Relaxed surfaces of Sc5SiS4 (I4/m)

Miller indices refer to the conventional cell with roughly a = 8.4 Å, c = 5.3 Å. A slab's termination, or an adsorbate's site, needn't be the most stable one. Unless it was free, the lattice is the bulk crystal's, which may come from another functional.

A (001) slab (12 S, 15 Sc and 3 Si atoms), relaxed in RPBE:
30
Lattice="8.4337 0 0 0 8.4337 0 0 0 20.2155" pbc="T T F"
Si 4.217 4.217 7.245
S 5.905 0.827 7.339
S 0.827 2.529 7.339
S 7.606 5.905 7.339
S 2.529 7.606 7.339
Sc 0 0 7.588
Sc 3.385 1.719 7.614
Sc 6.714 3.385 7.614
Sc 1.719 5.048 7.614
Sc 5.048 6.714 7.614
Si 0 0 10.108
Sc 5.925 0.842 10.108
S 3.39 1.68 10.108
Sc 0.842 2.509 10.108
S 6.754 3.39 10.108
Sc 4.217 4.217 10.108
S 1.68 5.044 10.108
Sc 7.592 5.925 10.108
S 5.044 6.754 10.108
Sc 2.509 7.592 10.108
Sc 0 0 12.628
Sc 3.385 1.719 12.602
Sc 6.714 3.385 12.602
Sc 1.719 5.048 12.602
Sc 5.048 6.714 12.602
S 5.905 0.827 12.877
S 0.827 2.529 12.877
S 7.606 5.905 12.877
S 2.529 7.606 12.877
Si 4.217 4.217 12.971

A (001) slab with N added as an adsorbate (1 N, 12 S, 15 Sc and 3 Si atoms), relaxed in RPBE with the first 20 atoms held:
31
Lattice="8.4337 0 0 0 8.4337 0 0 0 20.2155" pbc="T T F"
Si 4.217 4.217 5.995
S 5.905 0.827 6.089
S 0.827 2.529 6.089
S 7.606 5.905 6.089
S 2.529 7.606 6.089
Sc 0 0 6.338
Sc 3.385 1.719 6.364
Sc 6.714 3.385 6.364
Sc 1.719 5.048 6.364
Sc 5.048 6.714 6.364
Si 0 0 8.858
Sc 5.925 0.842 8.858
S 3.39 1.68 8.858
Sc 0.842 2.509 8.858
S 6.754 3.39 8.858
Sc 4.217 4.217 8.858
S 1.68 5.044 8.858
Sc 7.592 5.925 8.858
S 5.044 6.754 8.858
Sc 2.509 7.592 8.858
Sc 6.808 3.4 11.328
Sc 5.11 6.851 11.338
Sc 0.001 8.39 11.373
Sc 3.347 1.924 11.534
S 0.706 2.42 11.507
Sc 1.849 4.933 11.515
S 5.911 0.886 11.635
S 7.673 5.898 11.603
S 2.566 7.635 11.61
Si 4.43 4.358 11.785
N 3.015 3.645 12.569

A (310) slab (12 S, 15 Sc and 3 Si atoms), relaxed in RPBE:
30
Lattice="5.3155 0 0 2.6577 13.3349 0 0 0 20.3104" pbc="T T F"
Si 5.315 5.346 7.239
S 2.658 13.306 7.323
S 2.658 2.631 7.386
S 5.315 10.664 7.38
S 2.658 8.064 7.495
Sc 2.658 0.005 7.624
Sc 5.315 2.707 7.625
Sc 2.658 5.35 7.606
Sc 5.315 7.964 7.675
Sc 2.658 10.672 7.738
Sc 2.658 2.639 10.138
S 5.315 2.688 10.113
S 2.658 5.329 10.132
Sc 5.315 5.329 10.075
Sc 0 0 10.155
Si 2.658 0 10.155
Sc 2.658 8.006 10.235
S 5.315 8.006 10.178
S 2.658 10.647 10.197
Sc 5.315 10.696 10.172
Sc 5.315 2.663 12.573
Sc 2.658 5.371 12.636
Sc 5.315 7.985 12.704
Sc 2.658 10.628 12.685
Sc 5.315 13.33 12.686
S 5.315 5.271 12.816
S 2.658 2.671 12.93
S 5.315 10.704 12.925
S 5.315 0.028 12.987
Si 2.658 7.989 13.071

A (310) slab with N added as an adsorbate (1 N, 12 S, 15 Sc and 3 Si atoms), relaxed in RPBE with the first 20 atoms held:
31
Lattice="5.3155 0 0 2.6577 13.3349 0 0 0 20.3104" pbc="T T F"
Si 5.315 5.346 5.989
S 2.658 2.631 6.136
S 5.315 10.664 6.13
S 2.658 13.306 6.073
S 2.658 8.064 6.245
Sc 2.658 0.005 6.374
Sc 5.315 2.707 6.375
Sc 2.658 5.35 6.356
Sc 5.315 7.964 6.425
Sc 2.658 10.672 6.488
Sc 5.315 5.329 8.825
Sc 0 0 8.905
Si 2.658 0 8.905
Sc 2.658 2.639 8.888
S 5.315 2.688 8.863
S 2.658 5.329 8.882
S 5.315 8.006 8.928
S 2.658 10.647 8.947
Sc 5.315 10.696 8.922
Sc 2.658 8.006 8.985
Sc 5.274 2.629 11.314
Sc 2.659 0.011 11.435
Sc 2.7 10.772 11.42
S 5.166 5.162 11.464
Sc 2.519 5.506 11.559
Sc 5.6 7.936 11.594
S 2.614 2.679 11.658
S 5.375 10.737 11.669
S 5.311 0.053 11.753
Si 2.913 8.167 11.879
N 1.8 7.03 12.647
